Relaxed structures from a DFT study of H2O adsorbed on fluorinated monoclinic ZrO2(001), with 7.5 bridging F per nm²

They can include metastable forms and reference structures, such as a clean host or a free molecule. Learned potentials proposed many of the starting structures, and made any amorphous part.

A slab (F16H2O57Zr32), relaxed in r2SCAN+rVV10 with the first 28 atoms held:
107
Lattice="10.2553 0 0 0 10.4642 0 0 0 27" pbc="T T F"
F 4.083 1.177 5
F 9.21 1.177 5.001
F 4.082 6.41 5.001
F 9.21 6.41 5
O 4.286 3.775 5.25
O 9.414 3.775 5.249
O 4.287 9.007 5.25
O 9.413 9.007 5.25
F 1.43 0.992 5.605
F 6.557 0.99 5.606
F 1.429 6.222 5.605
F 6.558 6.223 5.606
Zr 3.063 4.962 6.159
Zr 8.192 4.962 6.159
Zr 3.063 10.194 6.159
Zr 8.191 10.194 6.16
Zr 0.015 2.413 6.381
Zr 5.142 2.413 6.381
Zr 0.015 7.645 6.381
Zr 5.143 7.645 6.382
O 1.687 3.578 6.772
O 6.816 3.578 6.772
O 1.687 8.81 6.772
O 6.815 8.811 6.773
O 3.662 1.249 7.48
O 8.789 1.249 7.48
O 3.662 6.481 7.479
O 8.79 6.48 7.48
O 4.07 3.918 7.794
O 9.201 3.919 7.793
O 4.069 9.151 7.799
O 9.202 9.152 7.798
O 0.893 1.599 8.283
O 6.019 1.6 8.276
O 0.892 6.832 8.278
O 6.02 6.832 8.275
Zr 2.493 2.803 8.704
Zr 7.622 2.798 8.7
Zr 2.489 8.037 8.709
Zr 7.621 8.032 8.702
Zr 4.766 0.23 9.133
Zr 9.902 0.225 9.141
Zr 4.762 5.463 9.131
Zr 9.892 5.46 9.13
O 1.282 4.241 9.496
O 6.412 4.243 9.488
O 1.292 9.476 9.511
O 6.42 9.482 9.486
O 3.195 1.335 10.097
O 8.329 1.332 10.089
O 3.194 6.57 10.089
O 8.326 6.565 10.083
O 3.647 3.887 10.385
O 8.778 3.881 10.381
O 3.659 9.122 10.402
O 8.785 9.114 10.392
O 0.433 0.964 11.006
O 5.564 0.97 10.979
O 0.436 6.206 10.983
O 5.559 6.205 10.975
Zr 2.088 4.989 11.343
Zr 7.212 4.995 11.328
Zr 7.213 10.216 11.338
Zr 2.107 10.228 11.375
Zr 4.338 2.408 11.774
Zr 9.477 2.42 11.769
Zr 4.352 7.657 11.777
Zr 9.499 7.658 11.773
O 0.828 3.609 12.184
O 5.957 3.617 12.177
O 0.863 8.832 12.194
O 6.002 8.797 12.154
O 2.753 1.314 12.718
O 7.881 1.306 12.696
O 2.768 6.538 12.693
O 7.915 6.533 12.682
O 3.188 3.977 12.984
O 8.32 3.976 12.969
O 3.227 9.219 13.026
O 8.339 9.216 12.991
O 5.127 1.675 13.665
O 10.214 1.692 13.747
O 0.019 6.903 13.724
O 5.164 6.852 13.698
Zr 6.817 2.805 14.04
Zr 1.687 2.795 14.083
Zr 1.718 8.046 14.095
Zr 6.852 7.99 14.062
Zr 8.868 0.265 14.338
Zr 3.774 5.495 14.32
Zr 8.92 5.487 14.316
Zr 3.795 0.298 14.44
F 5.457 9.398 14.752
F 0.292 9.505 14.825
F 5.433 4.224 14.854
F 0.325 4.271 14.857
O 7.682 6.637 15.243
O 2.56 6.677 15.245
O 2.458 1.444 15.268
O 7.538 1.381 15.253
F 7.926 3.978 15.443
F 2.802 4.016 15.475
F 7.909 9.232 15.477
F 2.748 9.262 15.507
H 5.924 0.903 16.224
O 4.954 0.84 16.357
H 4.652 1.631 16.817

A slab (F16H2O57Zr32), relaxed in r2SCAN+rVV10 with the first 28 atoms held:
107
Lattice="10.2553 0 0 0 10.4642 0 0 0 27" pbc="T T F"
F 4.083 1.177 5
F 9.21 1.177 5.001
F 4.082 6.41 5.001
F 9.21 6.41 5
O 4.286 3.775 5.25
O 9.414 3.775 5.249
O 4.287 9.007 5.25
O 9.413 9.007 5.25
F 1.43 0.992 5.605
F 6.557 0.99 5.606
F 1.429 6.222 5.605
F 6.558 6.223 5.606
Zr 3.063 4.962 6.159
Zr 8.192 4.962 6.159
Zr 3.063 10.194 6.159
Zr 8.191 10.194 6.16
Zr 0.015 2.413 6.381
Zr 5.142 2.413 6.381
Zr 0.015 7.645 6.381
Zr 5.143 7.645 6.382
O 1.687 3.578 6.772
O 6.816 3.578 6.772
O 1.687 8.81 6.772
O 6.815 8.811 6.773
O 3.662 1.249 7.48
O 8.789 1.249 7.48
O 3.662 6.481 7.479
O 8.79 6.48 7.48
O 4.07 3.918 7.794
O 9.201 3.919 7.793
O 4.069 9.151 7.799
O 9.202 9.152 7.798
O 0.893 1.599 8.283
O 6.019 1.6 8.276
O 0.892 6.832 8.277
O 6.02 6.832 8.275
Zr 2.493 2.803 8.704
Zr 7.622 2.798 8.7
Zr 2.489 8.037 8.709
Zr 7.621 8.032 8.702
Zr 4.766 0.23 9.133
Zr 9.902 0.225 9.141
Zr 4.762 5.463 9.131
Zr 9.892 5.46 9.13
O 1.282 4.241 9.497
O 6.413 4.243 9.489
O 1.292 9.476 9.511
O 6.42 9.482 9.486
O 3.195 1.335 10.097
O 8.329 1.332 10.09
O 3.194 6.57 10.089
O 8.326 6.565 10.083
O 3.647 3.887 10.385
O 8.778 3.881 10.381
O 3.659 9.122 10.402
O 8.786 9.114 10.392
O 0.433 0.964 11.006
O 5.564 0.97 10.979
O 0.436 6.207 10.983
O 5.559 6.205 10.975
Zr 2.088 4.989 11.343
Zr 7.212 4.995 11.328
Zr 7.213 10.216 11.337
Zr 2.107 10.228 11.375
Zr 4.338 2.408 11.775
Zr 9.476 2.42 11.769
Zr 4.352 7.657 11.777
Zr 9.499 7.658 11.773
O 0.827 3.61 12.185
O 5.958 3.616 12.178
O 0.863 8.832 12.195
O 6.002 8.796 12.153
O 2.753 1.314 12.718
O 7.881 1.306 12.697
O 2.768 6.538 12.693
O 7.916 6.533 12.682
O 3.188 3.976 12.984
O 8.32 3.976 12.97
O 3.227 9.218 13.025
O 8.339 9.216 12.991
O 5.126 1.677 13.666
O 10.213 1.693 13.748
O 0.02 6.903 13.725
O 5.164 6.853 13.698
Zr 6.818 2.805 14.04
Zr 1.687 2.795 14.084
Zr 1.719 8.046 14.095
Zr 6.852 7.99 14.062
Zr 8.868 0.265 14.338
Zr 3.774 5.495 14.32
Zr 8.92 5.488 14.317
Zr 3.794 0.299 14.44
F 5.459 9.401 14.749
F 0.293 9.506 14.825
F 5.434 4.226 14.854
F 0.326 4.271 14.858
O 7.682 6.637 15.244
O 2.561 6.677 15.246
O 2.456 1.444 15.268
O 7.538 1.381 15.254
F 7.927 3.978 15.444
F 2.803 4.015 15.475
F 7.91 9.232 15.477
F 2.75 9.262 15.507
H 5.921 0.901 16.223
O 4.951 0.838 16.358
H 4.649 1.631 16.815

A slab (F16H2O57Zr32), relaxed in r2SCAN+rVV10 with the first 28 atoms held:
107
Lattice="10.2553 0 0 0 10.4642 0 0 0 27" pbc="T T F"
F 4.083 1.177 5
F 9.21 1.177 5.001
F 4.082 6.41 5.001
F 9.21 6.41 5
O 4.286 3.775 5.25
O 9.414 3.775 5.249
O 4.287 9.007 5.25
O 9.413 9.007 5.25
F 1.43 0.992 5.605
F 6.557 0.99 5.606
F 1.429 6.222 5.605
F 6.558 6.223 5.606
Zr 3.063 4.962 6.159
Zr 8.192 4.962 6.159
Zr 3.063 10.194 6.159
Zr 8.191 10.194 6.16
Zr 0.015 2.413 6.381
Zr 5.142 2.413 6.381
Zr 0.015 7.645 6.381
Zr 5.143 7.645 6.382
O 1.687 3.578 6.772
O 6.816 3.578 6.772
O 1.687 8.81 6.772
O 6.815 8.811 6.773
O 3.662 1.249 7.48
O 8.789 1.249 7.48
O 3.662 6.481 7.479
O 8.79 6.48 7.48
O 4.072 3.919 7.793
O 9.199 3.918 7.794
O 4.073 9.152 7.797
O 9.197 9.151 7.8
O 0.892 1.599 8.276
O 6.02 1.599 8.283
O 0.893 6.832 8.275
O 6.019 6.833 8.278
Zr 2.494 2.798 8.7
Zr 7.621 2.803 8.704
Zr 2.493 8.032 8.701
Zr 7.617 8.037 8.709
Zr 4.774 0.225 9.141
Zr 9.893 0.23 9.133
Zr 4.764 5.46 9.13
Zr 9.89 5.463 9.131
O 1.285 4.242 9.489
O 6.41 4.241 9.496
O 1.292 9.482 9.486
O 6.419 9.476 9.511
O 3.201 1.332 10.089
O 8.322 1.335 10.097
O 3.199 6.565 10.083
O 8.321 6.57 10.089
O 3.65 3.881 10.381
O 8.775 3.887 10.385
O 3.658 9.114 10.392
O 8.786 9.122 10.402
O 0.436 0.97 10.979
O 5.56 0.964 11.007
O 0.431 6.205 10.975
O 5.563 6.206 10.984
Zr 2.084 4.994 11.329
Zr 7.216 4.989 11.343
Zr 2.085 10.216 11.337
Zr 7.234 10.228 11.375
Zr 4.348 2.42 11.769
Zr 9.466 2.409 11.774
Zr 4.371 7.658 11.773
Zr 9.48 7.657 11.777
O 0.829 3.617 12.177
O 5.955 3.609 12.185
O 0.874 8.797 12.153
O 5.99 8.832 12.194
O 2.753 1.306 12.697
O 7.881 1.314 12.718
O 2.788 6.533 12.682
O 7.895 6.538 12.693
O 3.192 3.976 12.97
O 8.315 3.977 12.983
O 3.211 9.216 12.991
O 8.354 9.219 13.025
O 5.085 1.692 13.747
O 10.253 1.677 13.666
O 0.036 6.853 13.698
O 5.147 6.903 13.725
Zr 1.689 2.805 14.04
Zr 6.814 2.795 14.083
Zr 1.725 7.99 14.062
Zr 6.846 8.045 14.094
Zr 3.74 0.265 14.338
Zr 3.792 5.487 14.316
Zr 8.902 5.494 14.32
Zr 8.921 0.299 14.44
F 0.331 9.401 14.749
F 5.421 9.506 14.824
F 0.306 4.226 14.854
F 5.454 4.271 14.857
O 2.554 6.637 15.243
O 7.688 6.676 15.245
O 2.41 1.381 15.254
O 7.584 1.443 15.268
F 2.799 3.978 15.444
F 7.931 4.014 15.474
F 2.782 9.232 15.478
F 7.877 9.261 15.507
H 0.793 0.903 16.223
O 10.078 0.839 16.358
H 9.775 1.632 16.815

A slab (F16H2O57Zr32), relaxed in r2SCAN+rVV10 with the first 28 atoms held:
107
Lattice="10.2553 0 0 0 10.4642 0 0 0 27" pbc="T T F"
F 4.083 1.177 5
F 9.21 1.177 5.001
F 4.082 6.41 5.001
F 9.21 6.41 5
O 4.286 3.775 5.25
O 9.414 3.775 5.249
O 4.287 9.007 5.25
O 9.413 9.007 5.25
F 1.43 0.992 5.605
F 6.557 0.99 5.606
F 1.429 6.222 5.605
F 6.558 6.223 5.606
Zr 3.063 4.962 6.159
Zr 8.192 4.962 6.159
Zr 3.063 10.194 6.159
Zr 8.191 10.194 6.16
Zr 0.015 2.413 6.381
Zr 5.142 2.413 6.381
Zr 0.015 7.645 6.381
Zr 5.143 7.645 6.382
O 1.687 3.578 6.772
O 6.816 3.578 6.772
O 1.687 8.81 6.772
O 6.815 8.811 6.773
O 3.662 1.249 7.48
O 8.789 1.249 7.48
O 3.662 6.481 7.479
O 8.79 6.48 7.48
O 4.072 3.919 7.793
O 9.199 3.918 7.794
O 4.073 9.152 7.797
O 9.197 9.151 7.8
O 0.892 1.599 8.276
O 6.02 1.599 8.283
O 0.893 6.832 8.275
O 6.019 6.833 8.278
Zr 2.494 2.798 8.7
Zr 7.621 2.803 8.704
Zr 2.494 8.032 8.701
Zr 7.617 8.037 8.709
Zr 4.774 0.225 9.141
Zr 9.894 0.23 9.133
Zr 4.765 5.46 9.13
Zr 9.89 5.463 9.131
O 1.285 4.243 9.489
O 6.41 4.241 9.496
O 1.292 9.482 9.486
O 6.42 9.476 9.511
O 3.202 1.332 10.089
O 8.323 1.335 10.097
O 3.199 6.565 10.083
O 8.322 6.57 10.089
O 3.651 3.881 10.381
O 8.775 3.887 10.385
O 3.658 9.113 10.392
O 8.787 9.122 10.402
O 0.436 0.97 10.979
O 5.561 0.964 11.007
O 0.431 6.205 10.975
O 5.564 6.206 10.984
Zr 2.085 4.994 11.328
Zr 7.216 4.989 11.343
Zr 2.086 10.216 11.337
Zr 7.234 10.228 11.375
Zr 4.349 2.42 11.769
Zr 9.466 2.408 11.774
Zr 4.372 7.658 11.772
Zr 9.48 7.657 11.777
O 0.83 3.616 12.177
O 5.955 3.609 12.185
O 0.875 8.796 12.153
O 5.991 8.832 12.194
O 2.754 1.306 12.696
O 7.881 1.314 12.718
O 2.789 6.533 12.682
O 7.896 6.538 12.693
O 3.193 3.976 12.969
O 8.316 3.976 12.984
O 3.212 9.216 12.991
O 8.355 9.218 13.025
O 5.086 1.692 13.748
O 10.254 1.676 13.666
O 0.037 6.853 13.698
O 5.148 6.903 13.725
Zr 1.69 2.805 14.04
Zr 6.816 2.795 14.084
Zr 1.726 7.99 14.061
Zr 6.847 8.045 14.095
Zr 3.741 0.264 14.338
Zr 3.793 5.487 14.316
Zr 8.902 5.494 14.32
Zr 8.923 0.298 14.44
F 0.332 9.4 14.748
F 5.421 9.506 14.825
F 0.307 4.226 14.854
F 5.455 4.271 14.857
O 2.554 6.636 15.243
O 7.688 6.676 15.245
O 2.41 1.38 15.254
O 7.585 1.444 15.269
F 2.8 3.978 15.444
F 7.932 4.014 15.475
F 2.783 9.231 15.477
F 7.878 9.262 15.507
H 0.797 0.898 16.219
O 10.082 0.836 16.356
H 9.783 1.629 16.814
